Relaxed structures from a DFT study of the reaction Si-O + HF → Si-F + H-O of one molecule with one Si-O bond in borophosphosilicate glass with three B and two P to 14 Si (modelled as Si28B6P4O75)

They can include metastable forms, forms that only their symmetry keeps from distorting, and reference structures, such as a clean host or a free molecule. Many lattices were held, and may come from another functional. Learned potentials proposed many of the starting structures, and made any amorphous part.

A cell of the film with the gas or its products, at a minimum along the reaction's path (6 B, 1 F, 1 H, 75 O, 4 P and 28 Si atoms), relaxed in r2SCAN+rVV10:
115
Lattice="11.586 -0.1033 0.2494 -0.1051 11.793 0.2544 0.2481 0.2535 11.7058" pbc="T T T"
O 8.43 1.128 0.428
Si 7.333 2.332 0.403
O 0.003 9.613 0.379
Si 1.859 6.915 0.71
O 2.163 8.539 0.788
O 0.279 6.665 0.86
O 1.903 11.021 0.86
O 5.934 1.721 0.983
O 9.595 7.95 1.061
Si 5.455 10.291 1.244
O 7.808 3.571 1.305
O 7.05 10.617 1.277
B 6.007 7.644 1.358
O 0.09 0.862 1.645
O 5.235 8.746 1.647
O 9.585 5.414 1.84
Si 10.423 6.765 1.802
Si 1.452 0.041 1.915
O 2.715 6.18 1.873
O 2.591 1.106 2.259
Si 8.971 4.014 2.336
O 4.809 11.311 2.327
Si 5.555 0.991 2.379
O 10.052 2.813 2.357
O 6.239 6.771 2.379
O 9.354 0.228 2.929
Si 10.528 1.359 2.861
O 6.86 0.904 3.297
B 3.192 1.707 3.311
O 4.539 1.892 3.256
O 10.765 7.3 3.328
O 1.097 10.772 3.351
Si 2.771 6.16 3.494
O 8.293 4.212 3.789
Si 5.737 7.016 3.92
Si 8.12 0.199 3.98
O 4.131 6.818 4.017
O 1.481 7.067 3.968
O 2.603 4.71 4.145
O 11.017 1.542 4.419
O 2.512 2.152 4.399
O 11.322 5.07 4.399
P 11.56 6.508 4.42
O 6.021 8.499 4.439
B 1.44 10.488 4.636
O 7.685 10.499 4.721
O 6.508 5.934 4.821
Si 7.545 4.742 5.101
F 8.656 7.755 5.143
O 2.665 10.846 5.114
O 8.549 1.124 5.244
Si 2.844 3.522 5.204
Si 6.486 9.675 5.419
O 0.495 9.847 5.386
O 5.247 10.717 5.618
Si 10.024 1.586 5.7
O 4.375 3.652 5.702
H 8.809 7.021 5.719
O 6.752 3.533 5.8
O 11.205 7.214 5.75
B 5.527 3.091 6.193
O 8.688 5.271 6.182
Si 0.263 8.57 6.326
Si 3.779 10.732 6.29
O 9.996 3.009 6.429
O 1.831 3.52 6.472
O 10.537 0.479 6.788
O 6.921 9.065 6.848
O 1.65 8.083 6.947
O 3.715 0.189 7.031
O 5.504 2.074 7.092
O 3.636 9.372 7.135
Si 9.472 4.288 7.242
B 2.795 8.427 7.606
O 10.745 8.756 7.688
O 0.909 1.316 7.783
Si 1.721 2.734 7.883
O 10.791 4.997 7.914
Si 4.367 1.333 7.968
P 11.03 0.701 8.261
O 3.179 2.339 8.42
O 8.422 3.919 8.392
Si 7.206 9.328 8.403
O 8.658 10.032 8.604
O 3.152 7.732 8.71
O 0.873 3.658 8.909
O 5.873 4.429 8.908
O 1.095 6.084 8.854
Si 10.198 9.662 8.883
O 3.603 5.18 9.02
O 6.021 10.265 8.968
O 11.108 11.021 9
O 10.198 1.539 9.112
O 7.241 7.943 9.225
O 5.068 0.779 9.3
P 11.593 4.861 9.27
B 4.929 5.314 9.344
Si 2.595 6.404 9.419
Si 7.382 4.255 9.557
O 5.274 6.398 10.122
Si 5.851 11.371 10.131
O 7.744 5.647 10.322
O 10.395 8.843 10.263
O 2.082 10.087 10.309
Si 6.786 6.946 10.403
O 10.79 4.933 10.477
O 7.299 3.054 10.605
O 7.355 11.808 10.556
O 2.56 6.575 11.009
O 5.127 10.783 11.457
P 1.764 10.015 11.726
O 6.781 7.709 11.818
Si 10.358 9.382 11.785
O 9.542 10.76 11.776
Si 8.231 11.67 11.913

A cell of the film after the reaction (6 B, 1 F, 1 H, 75 O, 4 P and 28 Si atoms), relaxed in r2SCAN+rVV10:
115
Lattice="11.586 -0.1033 0.2494 -0.1051 11.793 0.2544 0.2481 0.2535 11.7058" pbc="T T T"
O 8.283 1.296 0.28
Si 7.15 2.453 0.365
O -0.01 9.611 0.54
Si 1.75 6.893 0.776
O 0.147 6.749 0.855
O 2.128 8.501 0.902
O 7.786 3.752 1.043
B 5.843 7.807 1.016
O 9.479 8.069 1.043
Si 5.421 10.484 1.08
O 5.88 1.909 1.201
O 7.004 10.813 1.231
O 1.887 10.982 1.159
O 5.181 8.933 1.435
Si 10.289 6.879 1.788
O 11.59 0.775 1.943
O 9.438 5.542 1.86
O 5.903 6.804 1.928
O 2.477 6.089 1.98
Si 1.332 0.074 2.12
O 10.019 2.896 2.138
Si 8.903 4.057 2.157
O 4.695 11.435 2.176
Si 5.452 1.035 2.48
O 2.416 1.154 2.557
Si 10.416 1.485 2.803
O 9.201 0.397 2.883
O 10.564 7.43 3.329
O 4.448 1.895 3.408
O 6.685 0.795 3.466
B 3.095 1.842 3.502
Si 5.536 7.005 3.509
O 8.131 3.998 3.589
Si 2.615 6.376 3.57
O 0.848 10.859 3.578
O 3.955 7.24 3.806
O 1.29 7.293 3.932
Si 8.055 0.185 4.009
O 5.956 5.571 4.097
O 6.36 8.21 4.184
O 11.259 5.183 4.302
O 10.83 1.787 4.357
P 11.404 6.63 4.374
O 2.48 2.492 4.522
O 2.588 5.094 4.515
Si 7.299 4.876 4.643
O 7.716 10.418 4.616
B 1.346 10.474 4.78
F 8.251 6.089 5.023
O 2.639 10.744 5.117
Si 6.58 9.433 5.211
O 8.508 1.022 5.326
Si 2.89 3.789 5.408
O 5.191 10.246 5.396
O 0.477 9.831 5.619
Si 9.915 1.735 5.695
O 4.448 3.877 5.816
O 11.02 7.27 5.751
O 6.842 3.944 5.868
B 5.65 3.331 6.174
Si 3.83 10.548 6.204
O 9.715 3.168 6.387
Si 0.323 8.436 6.391
O 7.069 8.868 6.646
O 10.677 0.72 6.725
O 1.968 3.683 6.743
H 9.688 6.215 6.699
O 1.774 7.818 6.706
O 4.066 0.117 6.786
O 5.718 2.148 6.829
O 3.538 9.336 7.23
O 9.196 5.683 7.337
B 2.709 8.332 7.591
Si 4.682 1.284 7.711
Si 9.551 4.154 7.658
O 1.093 1.341 7.763
Si 1.987 2.688 8.025
O 11.055 8.515 7.974
P 11.207 0.73 8.193
Si 7.438 9.221 8.173
O 8.876 9.98 8.243
O 3.479 2.186 8.297
O 11.015 4.131 8.388
O 8.357 3.66 8.613
O 5.804 4.525 8.728
O 11.289 10.999 8.737
O 2.795 7.797 8.827
Si 10.345 9.671 8.832
O 6.254 10.12 8.816
O 5.514 0.744 8.959
O 3.557 5.284 8.968
O 7.578 7.876 9.042
B 4.901 5.474 9.125
O 0.992 5.844 9.102
O 10.397 1.445 9.169
O 1.375 3.423 9.348
P 0.223 4.5 9.443
Si 2.475 6.382 9.511
Si 7.198 4.227 9.551
O 5.305 6.647 9.715
Si 6.119 11.3 9.918
Si 6.826 7.026 10.178
O 7.604 5.614 10.317
O 10.32 9.125 10.342
O 7.629 11.63 10.413
O 2.092 10.225 10.526
O 6.828 3.093 10.625
O 11.077 4.427 10.945
O 2.557 6.546 11.109
O 5.24 10.956 11.241
O 6.682 7.951 11.497
Si 10.337 9.554 11.886
P 1.755 10.044 11.926
Si 8.274 11.784 11.891
O 9.651 10.986 12.039

A cell of the film with the gas or its products, at a minimum along the reaction's path (6 B, 1 F, 1 H, 75 O, 4 P and 28 Si atoms), relaxed in r2SCAN+rVV10:
115
Lattice="11.5217 0.0742 -0.0318 0.0749 11.6752 -0.374 -0.0308 -0.3733 11.58" pbc="T T T"
F 8.587 2.765 -0.056
O 1.924 0.279 0.181
O 2.007 3.321 0.161
O 4.253 7.641 0.232
Si 8.513 8.19 0.176
O 1.878 6.662 0.333
O 3.966 10.345 0.263
Si 7.271 0.768 0.425
Si 3.59 3.625 0.355
O 9.221 9.61 0.387
O 6.489 11.08 0.403
Si 0.422 0.695 0.534
O 3.874 5.205 0.574
P 3.371 6.657 0.827
O 11.233 11.259 0.87
O 9.479 5.211 0.964
O 8.727 0.498 1.065
O 6.468 1.958 1.192
B 1.152 3.188 1.232
Si 9.671 10.921 1.185
Si 5.157 10.754 1.255
O 0.394 2.068 1.386
O 8.3 7.48 1.621
O 4.063 2.915 1.721
Si 5.246 1.958 2.241
O 1.126 4.164 2.186
Si 8.832 6.046 2.183
O 4.667 0.461 2.41
O 3.179 6.761 2.39
O 5.466 9.665 2.419
O 7.55 5.288 2.823
O 9.499 10.699 2.773
O 10.019 6.279 3.252
O 5.302 5.585 3.393
B 6.611 5.904 3.608
O 5.726 2.516 3.696
Si 3.785 5.975 3.691
Si 1.467 4.022 3.762
B 5.309 9.792 3.773
O 2.925 4.663 4.024
O 11.353 0.49 4.121
O 1.562 2.454 4.127
Si 10.306 11.06 4.118
O 4.182 10.389 4.271
O 6.991 6.845 4.507
O 0.363 4.815 4.624
O 6.26 9.348 4.635
Si 10.552 5.806 4.692
O 11.001 9.72 4.719
Si 0.948 1.23 4.976
O 3.598 6.998 4.97
O 6.874 0.948 5.228
P 5.739 2.048 5.186
O 8.721 8.626 5.246
O 4.414 1.25 5.344
Si 7.172 8.214 5.313
O 2.083 0.183 5.413
O 9.387 4.931 5.38
O 10.916 7.147 5.53
O 9.233 -0.032 5.62
Si 3.63 -0.146 5.664
Si 10.273 8.622 5.666
Si 8.183 1.017 6.238
O 8.795 2.499 6.234
O 5.933 3.106 6.16
O 0.231 1.865 6.272
O 5.29 5.756 6.431
P 4.132 6.639 6.412
Si 9.155 4.006 6.683
O 3.919 11.106 6.826
O 6.825 8.136 6.902
O 4.422 8.037 7.052
O 2.895 6.053 7.179
O 10.446 9.08 7.202
O 1.718 3.738 7.381
Si 0.347 2.923 7.466
O 10.596 3.967 7.464
O 8.046 4.718 7.589
O 7.739 0.532 7.697
B 5.707 8.06 7.67
Si 2.752 4.721 8.131
O 6.031 10.671 8.339
O 10.766 -0.104 8.408
O 4.12 3.953 8.391
Si 10.255 10.065 8.439
Si 4.55 -0.19 8.6
O 4.876 1.395 8.565
Si 7.488 11.336 8.641
O 0.404 1.992 8.835
O 8.699 10.252 8.847
O 5.732 7.985 9.011
Si 7.526 4.644 9.113
Si 5.013 2.874 9.194
P 10.745 1.183 9.299
O 9.453 1.881 9.269
O 6.533 3.384 9.299
O 3.647 11.082 9.438
O 2.151 5.197 9.543
O 6.776 5.979 9.601
O 11.2 9.562 9.638
O 0.605 7.332 9.815
B 6.55 7.298 9.864
B 0.762 8.681 9.916
O 8.874 4.491 9.992
O 1.973 9.193 10.258
O 7.234 0.492 10.387
Si 1.104 5.961 10.488
H 8.855 2.26 10.603
O 11.116 0.708 10.699
O 4.39 2.73 10.687
O 11.363 5.066 10.724
Si 2.901 10.435 10.714
O 9.498 6.885 10.898
O 7.111 7.959 10.918
Si 9.785 5.291 11.03

A cell of the film after the reaction (6 B, 1 F, 1 H, 75 O, 4 P and 28 Si atoms), relaxed in r2SCAN+rVV10:
115
Lattice="11.5217 0.0742 -0.0318 0.0749 11.6752 -0.374 -0.0308 -0.3733 11.58" pbc="T T T"
O 2.722 7.294 0.096
Si 8.721 8.002 0.06
O 0.425 6.071 0.192
O 3.972 10.096 0.175
O 1.974 3.306 0.262
Si 3.567 3.58 0.322
Si 7.22 0.517 0.353
O 9.489 9.374 0.429
O 6.496 10.841 0.413
O 2.133 0.309 0.482
O 3.879 5.165 0.461
Si 0.564 0.658 0.62
O 8.781 0.285 0.7
O 5.185 7.302 0.714
P 3.899 6.658 0.906
O 11.309 11.216 0.88
O 9.693 5.029 1.061
Si 9.74 10.823 1.069
O 6.574 1.751 1.202
Si 5.112 10.576 1.217
B 1.111 3.172 1.317
O 0.347 2.043 1.425
O 8.358 7.277 1.463
O 4.175 2.877 1.635
O 4.603 0.345 2.23
Si 5.263 1.818 2.157
Si 8.871 5.908 2.161
O 1.049 4.136 2.272
O 3.358 6.659 2.396
O 5.352 9.574 2.458
O 9.382 10.839 2.65
O 7.57 5.176 2.797
O 9.963 6.259 3.294
O 5.329 5.348 3.494
O 5.67 2.306 3.65
B 6.625 5.773 3.599
Si 1.397 4.024 3.844
Si 3.841 5.874 3.757
B 5.162 9.696 3.806
Si 10.156 11.154 4.032
O 11.197 0.609 4.106
O 2.86 4.654 4.085
O 1.517 2.457 4.206
O 4.018 10.284 4.278
O 6.958 6.776 4.452
O 10.861 9.797 4.584
O 0.283 4.814 4.704
Si 10.499 5.848 4.749
O 6.1 9.249 4.677
Si 0.834 1.239 5.004
O 3.678 6.926 5.015
O 8.634 8.625 5.129
P 5.541 1.958 5.165
O 4.223 1.143 5.288
Si 7.108 8.145 5.27
Si 3.515 11.43 5.28
O 1.897 0.094 5.381
O 6.663 0.868 5.37
O 9.314 5.059 5.506
O 10.89 7.24 5.486
O 9.079 0.03 5.553
Si 10.183 8.694 5.561
O 5.644 3.102 6.049
O 8.561 2.596 6.09
Si 8.055 1.077 6.224
O 0.171 1.878 6.322
P 4.109 6.623 6.508
O 5.241 5.716 6.635
Si 8.979 4.036 6.709
O 3.692 11.015 6.829
O 6.836 8.047 6.872
O 4.428 8.04 7.094
O 10.332 9.207 7.077
O 2.805 6.139 7.243
O 1.401 3.962 7.449
Si 0.185 2.933 7.525
O 10.342 3.818 7.552
O 7.934 4.713 7.705
B 5.737 8.027 7.673
O 7.781 0.705 7.761
O 5.965 10.731 8.119
Si 2.528 4.824 8.2
O 3.81 3.904 8.345
O 10.661 -0.057 8.442
O 4.657 1.383 8.38
Si 10.122 10.108 8.368
Si 4.436 -0.205 8.521
Si 7.392 11.382 8.568
O 8.562 10.265 8.761
O 0.34 1.998 8.865
O 5.804 7.983 9.016
Si 4.748 2.83 9.073
O 6.241 3.353 9.126
Si 7.322 4.537 9.194
P 10.79 1.136 9.456
O 3.723 11.138 9.514
O 10.982 9.483 9.565
O 2.056 5.289 9.668
O 6.7 5.927 9.697
O 9.5 1.746 9.777
B 6.656 7.277 9.832
O 0.755 7.488 9.915
B 0.665 8.836 9.891
H 8.817 3.202 10.174
O 1.773 9.568 10.155
O 8.412 4.097 10.299
F 10.859 4.171 10.272
O 7.021 0.439 10.355
O 4.207 2.619 10.59
O 0.01 0.445 10.676
O 7.426 7.975 10.71
Si 1.472 6.326 10.757
O 9.644 6.595 10.809
Si 2.927 10.495 10.761
Si 10.403 5.26 11.334

A cell of the film with the gas or its products, at a minimum along the reaction's path (6 B, 1 F, 1 H, 75 O, 4 P and 28 Si atoms), relaxed in r2SCAN+rVV10:
115
Lattice="11.586 -0.1033 0.2494 -0.1051 11.793 0.2544 0.2481 0.2535 11.7058" pbc="T T T"
O 8.416 1.233 0.375
Si 7.321 2.438 0.354
O 0.038 9.621 0.385
O 2.226 8.559 0.61
Si 1.863 6.955 0.689
O 5.922 1.846 0.945
O 0.282 6.766 0.899
O 1.929 11.004 0.964
O 9.587 8.044 1.094
Si 5.485 10.427 1.11
O 7.08 10.693 1.189
O 7.815 3.667 1.252
B 5.908 7.735 1.281
O 0.086 0.887 1.608
O 5.178 8.892 1.571
O 9.593 5.472 1.785
Si 10.409 6.836 1.81
O 2.729 6.284 1.882
Si 1.424 0.059 1.972
O 4.82 11.423 2.198
O 2.566 1.12 2.319
Si 5.546 1.096 2.326
O 10.067 2.853 2.266
Si 8.996 4.063 2.281
O 6.07 6.845 2.289
H 3.901 9.002 2.634
Si 10.515 1.402 2.803
O 9.328 0.28 2.865
O 6.849 0.983 3.246
O 4.527 1.958 3.232
F 3.144 9.058 3.21
B 3.188 1.728 3.35
O 10.677 7.305 3.368
O 0.971 10.871 3.449
Si 2.723 6.17 3.503
O 8.337 4.22 3.743
Si 8.093 0.236 3.914
Si 5.696 7.018 3.878
O 1.405 7.03 3.984
O 2.488 4.685 4.064
O 4.132 6.671 4.096
O 10.98 1.591 4.365
O 11.23 5.052 4.401
P 11.483 6.486 4.442
O 5.947 8.528 4.354
O 2.546 2.148 4.47
O 7.601 10.523 4.587
O 6.672 6.063 4.702
B 1.382 10.531 4.699
Si 7.614 4.806 5.049
O 8.541 1.082 5.225
Si 2.81 3.578 5.188
O 2.578 10.957 5.196
Si 6.418 9.712 5.33
O 0.493 9.804 5.44
O 4.345 3.82 5.643
O 5.181 10.729 5.583
Si 10.012 1.583 5.665
O 6.717 3.641 5.701
O 11.121 7.209 5.763
B 5.491 3.211 6.092
O 8.727 5.27 6.146
Si 0.312 8.489 6.334
Si 3.733 10.759 6.311
O 9.961 2.983 6.425
O 1.823 3.579 6.477
O 10.582 0.48 6.731
O 6.96 9.074 6.716
O 1.742 7.941 6.808
O 5.452 2.151 6.94
O 3.753 0.19 7.088
O 3.599 9.384 7.139
Si 9.466 4.293 7.209
B 2.777 8.407 7.579
O 0.933 1.343 7.751
O 10.924 8.666 7.813
Si 4.404 1.409 7.914
Si 1.733 2.766 7.875
O 10.802 4.96 7.894
P 11.058 0.71 8.211
Si 7.256 9.381 8.27
O 3.202 2.383 8.398
O 8.404 3.969 8.366
O 8.744 10.002 8.439
O 5.849 4.513 8.84
O 3.029 7.818 8.774
O 6.124 10.412 8.789
O 0.891 3.668 8.927
O 3.572 5.252 8.943
O 1.039 6.101 8.869
Si 10.258 9.659 8.865
O 11.143 11.032 8.954
O 10.209 1.538 9.055
O 5.221 0.93 9.214
O 7.197 8.044 9.164
P 11.567 4.845 9.265
B 4.897 5.393 9.265
Si 2.539 6.427 9.42
Si 7.354 4.343 9.504
O 5.231 6.488 10.036
Si 5.971 11.477 9.994
O 7.7 5.746 10.265
Si 6.735 7.041 10.331
O 10.339 8.919 10.299
O 2.063 10.328 10.301
O 10.741 4.898 10.457
O 7.481 11.843 10.458
O 7.26 3.152 10.562
O 2.523 6.503 11.021
O 5.214 10.869 11.302
O 6.693 7.815 11.749
P 1.784 10.094 11.707
Si 10.371 9.466 11.812
O 9.629 10.886 11.822
Si 8.293 11.764 11.859

A cell of the film with the gas or its products, at a minimum along the reaction's path (6 B, 1 F, 1 H, 75 O, 4 P and 28 Si atoms), relaxed in r2SCAN+rVV10:
115
Lattice="11.586 -0.1033 0.2494 -0.1051 11.793 0.2544 0.2481 0.2535 11.7058" pbc="T T T"
Si 7.409 2.534 0.309
O -0.023 9.746 0.341
O 8.335 1.205 0.424
O 4.866 7.493 0.595
Si 1.818 6.947 0.695
O 0.232 6.749 0.805
O 2.115 8.577 0.764
O 1.909 11.056 0.948
O 5.986 2.226 1.032
B 6.116 7.129 0.994
O 8.065 3.775 1.077
O 9.607 8.072 1.174
H 4.322 7.84 1.311
Si 5.246 10.665 1.409
O 6.866 10.761 1.446
O 11.525 0.666 1.836
O 2.586 6.257 1.942
Si 10.463 6.897 1.885
Si 1.353 0.077 1.961
O 4.76 0.118 1.961
O 9.635 5.561 2.044
O 2.368 1.249 2.346
Si 9.055 4.095 2.309
O 6.487 7.009 2.308
F 4.719 9.434 2.26
Si 5.453 1.52 2.371
O 10.162 2.913 2.35
Si 10.449 1.392 2.801
O 9.103 0.475 2.861
O 4.301 2.404 3.069
B 3.01 1.977 3.284
O 6.636 1.266 3.437
O 10.91 7.465 3.377
O 1.007 10.802 3.392
Si 2.828 6.313 3.544
O 8.226 4.102 3.7
O 4.271 6.963 3.825
Si 5.896 7.109 3.815
Si 7.934 0.486 3.987
O 1.597 7.251 4.138
P 0.08 6.753 4.238
O 11.001 1.414 4.346
O 2.711 4.907 4.284
O 11.488 5.207 4.386
O 2.416 2.332 4.452
O 6.243 8.524 4.473
O 6.605 5.962 4.694
B 1.3 10.539 4.694
O 7.514 10.769 4.684
Si 7.564 4.712 5.041
O 2.511 10.893 5.2
O 8.526 1.306 5.256
Si 2.828 3.662 5.292
Si 6.441 9.807 5.404
O 0.336 9.92 5.436
O 5.08 10.672 5.539
Si 10.065 1.581 5.657
O 6.694 3.556 5.749
O 4.338 3.674 5.839
O 11.189 7.288 5.814
O 8.744 5.157 6.089
B 5.513 3.091 6.226
O 10.262 3.016 6.334
Si 3.667 10.71 6.315
Si 0.096 8.685 6.431
O 1.802 3.662 6.548
O 10.486 0.457 6.768
O 6.957 9.312 6.852
O 3.701 0.144 7.087
O 5.509 2.015 7.072
Si 9.528 4.196 7.147
O 3.554 9.325 7.126
O 1.411 8.312 7.246
O 0.894 1.341 7.689
B 2.68 8.473 7.709
O 10.471 8.847 7.688
Si 1.697 2.759 7.887
Si 4.352 1.323 7.977
O 10.719 4.946 7.999
O 8.393 3.575 8.113
P 11.023 0.726 8.224
O 3.162 2.34 8.389
Si 7.173 9.459 8.436
O 5.845 4.294 8.72
O 3.121 7.684 8.716
O 8.56 10.257 8.724
O 1.095 6.011 8.877
Si 10.08 9.772 8.936
O 0.834 3.598 8.969
O 3.623 5.146 9.036
O 11.103 11.056 8.998
O 10.213 1.578 9.08
O 5.909 10.236 9.077
Si 7.404 4.114 9.246
B 4.981 5.24 9.218
O 7.324 8.033 9.158
O 5.005 0.786 9.348
P 11.566 4.813 9.328
Si 2.596 6.35 9.441
O 7.939 5.575 9.697
O 5.457 6.32 9.915
Si 7.001 6.807 10.139
Si 5.728 11.356 10.225
O 10.281 8.962 10.323
O 2.119 10.22 10.339
O 7.338 3.109 10.486
O 10.806 4.906 10.56
O 7.218 11.796 10.681
O 2.56 6.543 11.034
O 4.998 10.808 11.583
O 7.27 7.141 11.701
P 1.754 10.1 11.741
Si 10.301 9.485 11.853
O 9.404 10.808 11.943
Si 8.097 11.724 12.038

A cell of the film after the reaction (6 B, 1 F, 1 H, 75 O, 4 P and 28 Si atoms), relaxed in r2SCAN+rVV10:
115
Lattice="11.586 -0.1033 0.2494 -0.1051 11.793 0.2544 0.2481 0.2535 11.7058" pbc="T T T"
Si 7.318 2.469 0.379
O -0.042 9.75 0.365
O 8.314 1.187 0.469
O 5.395 5.317 0.741
Si 1.871 7.028 0.703
O 0.289 6.751 0.798
O 2.12 8.657 0.761
O 1.877 11.128 0.892
O 5.889 2 1.012
O 9.589 8.015 1.017
B 6.052 6.472 1.08
O 7.874 3.696 1.247
Si 5.273 10.491 1.277
O 6.884 10.682 1.344
H 5.122 4.75 1.472
O 9.612 5.513 1.85
Si 10.444 6.859 1.758
F 4.79 9.098 1.838
Si 1.376 0.128 1.938
O 11.571 0.775 1.864
O 2.678 6.346 1.929
O 2.435 1.255 2.335
Si 8.99 4.117 2.334
O 4.668 11.62 2.261
Si 5.458 1.256 2.377
O 10.07 2.919 2.381
O 6.26 6.862 2.367
Si 10.467 1.43 2.844
O 9.213 0.392 2.908
O 4.407 2.178 3.186
B 3.071 1.91 3.33
O 10.777 7.44 3.27
O 6.711 1.078 3.362
O 1.031 10.845 3.366
Si 2.763 6.364 3.547
O 8.253 4.322 3.757
Si 5.779 7.139 3.876
Si 8.016 0.399 3.999
O 4.16 7.001 4.015
O 1.466 7.263 4.035
O 2.607 4.916 4.205
O 11.001 1.546 4.392
O 2.443 2.352 4.449
O 11.343 5.234 4.391
P 11.535 6.678 4.411
O 6.152 8.619 4.363
B 1.41 10.612 4.653
O 6.565 6.101 4.827
O 7.635 10.699 4.769
Si 7.56 4.863 5.108
O 2.646 10.999 5.081
O 8.515 1.327 5.234
Si 2.814 3.713 5.253
Si 6.474 9.786 5.413
O 0.505 9.998 5.467
O 5.18 10.735 5.632
Si 10.026 1.679 5.682
O 11.063 7.421 5.683
O 6.709 3.657 5.757
O 4.345 3.806 5.75
B 5.501 3.204 6.177
O 8.711 5.304 6.182
Si 0.184 8.689 6.332
Si 3.71 10.796 6.293
O 10.121 3.106 6.392
O 1.811 3.725 6.527
O 10.48 0.561 6.784
O 6.965 9.154 6.82
O 5.473 2.131 7.018
O 1.523 8.078 6.956
O 3.693 0.236 7.055
O 3.478 9.423 7.089
Si 9.475 4.321 7.231
B 2.666 8.469 7.596
O 0.89 1.448 7.697
O 10.676 8.905 7.691
Si 4.355 1.413 7.942
Si 1.709 2.855 7.889
O 10.733 5.04 8.015
P 11.021 0.835 8.235
O 8.36 3.811 8.272
O 3.17 2.421 8.39
Si 7.236 9.481 8.376
O 8.641 10.281 8.554
O 3.04 7.814 8.715
O 5.794 4.385 8.851
Si 10.159 9.842 8.873
O 5.985 10.341 8.936
O 0.868 3.715 8.97
O 3.554 5.247 8.992
O 1.026 6.14 8.996
O 11.112 11.168 9.008
O 10.214 1.692 9.089
B 4.912 5.382 9.178
O 5.064 0.867 9.279
O 7.405 8.148 9.256
Si 7.337 4.237 9.425
P 11.543 4.888 9.363
Si 2.564 6.466 9.447
O 5.346 6.578 9.687
O 7.769 5.679 10.03
Si 5.792 11.424 10.123
Si 6.837 6.984 10.198
O 10.321 9.024 10.254
O 2.047 10.251 10.309
O 7.302 3.12 10.564
O 10.742 4.902 10.573
O 7.284 11.832 10.608
O 2.654 6.659 11.04
O 5.035 10.836 11.443
O 6.781 7.487 11.745
P 1.724 10.146 11.722
Si 10.307 9.498 11.793
O 9.437 10.833 11.9
Si 8.112 11.718 11.995

A cell of the film with the gas or its products, at a minimum along the reaction's path (6 B, 1 F, 1 H, 75 O, 4 P and 28 Si atoms), relaxed in r2SCAN+rVV10:
115
Lattice="11.586 -0.1033 0.2494 -0.1051 11.793 0.2544 0.2481 0.2535 11.7058" pbc="T T T"
O 8.395 1.168 0.445
Si 7.302 2.377 0.414
O -0.044 9.674 0.413
Si 1.825 6.976 0.71
O 0.244 6.709 0.824
O 2.117 8.601 0.817
O 1.864 11.086 0.858
O 5.901 1.766 0.993
O 9.553 7.983 1.037
Si 5.412 10.328 1.246
O 7.774 3.614 1.32
O 7.007 10.656 1.283
B 5.974 7.69 1.385
O 0.065 0.933 1.662
O 5.191 8.788 1.663
O 9.563 5.453 1.844
Si 10.392 6.807 1.78
Si 1.432 0.115 1.915
O 2.664 6.234 1.88
O 2.573 1.185 2.245
O 4.762 11.354 2.32
Si 5.525 1.024 2.384
O 10.009 2.863 2.397
Si 8.931 4.066 2.354
O 6.218 6.83 2.413
O 9.338 0.266 2.943
Si 10.5 1.409 2.886
O 6.834 0.91 3.292
B 3.171 1.765 3.312
O 4.523 1.923 3.278
O 10.748 7.367 3.291
O 1.091 10.852 3.36
Si 2.73 6.226 3.502
O 8.241 4.291 3.797
Si 5.697 7.077 3.947
Si 8.099 0.23 3.988
O 4.089 6.889 4.018
O 1.446 7.14 3.978
O 2.566 4.779 4.158
O 10.985 1.587 4.447
O 2.483 2.22 4.391
P 11.517 6.608 4.422
O 11.263 5.173 4.456
O 5.973 8.559 4.474
B 1.477 10.594 4.639
O 7.688 10.527 4.739
O 6.444 5.984 4.857
Si 7.503 4.806 5.12
F 8.592 7.768 5.08
O 2.723 10.951 5.063
O 8.511 1.172 5.246
Si 2.818 3.583 5.205
O 0.558 9.984 5.443
Si 6.486 9.717 5.451
Si 9.978 1.643 5.718
O 4.353 3.702 5.698
H 8.765 7.067 5.692
O 11.148 7.379 5.713
O 5.276 10.786 5.678
O 6.728 3.586 5.82
B 5.5 3.144 6.204
O 8.648 5.342 6.195
Si 0.26 8.679 6.323
Si 3.782 10.802 6.289
O 9.944 3.076 6.427
O 1.812 3.582 6.477
O 10.475 0.551 6.827
O 1.62 8.103 6.932
O 6.933 9.088 6.869
O 3.684 0.245 7.042
O 5.471 2.132 7.109
O 3.585 9.428 7.096
Si 9.44 4.357 7.25
B 2.763 8.474 7.581
O 10.752 8.886 7.687
O 0.871 1.395 7.783
Si 1.696 2.803 7.891
O 10.771 5.061 7.91
Si 4.335 1.389 7.981
P 10.99 0.797 8.29
O 3.149 2.395 8.434
O 8.396 3.994 8.406
Si 7.2 9.382 8.423
O 8.641 10.104 8.622
O 3.133 7.795 8.691
O 0.858 3.735 8.915
O 5.844 4.481 8.93
O 1.065 6.158 8.874
Si 10.187 9.754 8.899
O 3.577 5.246 9.025
O 5.999 10.315 8.963
O 10.177 1.661 9.133
O 11.065 11.128 9.056
O 5.03 0.822 9.311
P 11.566 4.93 9.273
B 4.904 5.378 9.349
O 7.25 8.012 9.269
Si 2.574 6.476 9.419
Si 7.356 4.309 9.575
O 5.254 6.474 10.109
Si 5.817 11.413 10.134
O 10.394 8.909 10.262
O 2.021 10.12 10.325
O 7.711 5.696 10.351
Si 6.764 7.003 10.424
O 10.751 4.993 10.472
O 7.278 3.099 10.615
O 7.315 11.859 10.567
O 2.557 6.663 11.008
O 5.093 10.808 11.454
P 1.716 10.07 11.745
O 6.746 7.749 11.847
Si 10.325 9.432 11.787
O 9.496 10.801 11.778
Si 8.19 11.713 11.924
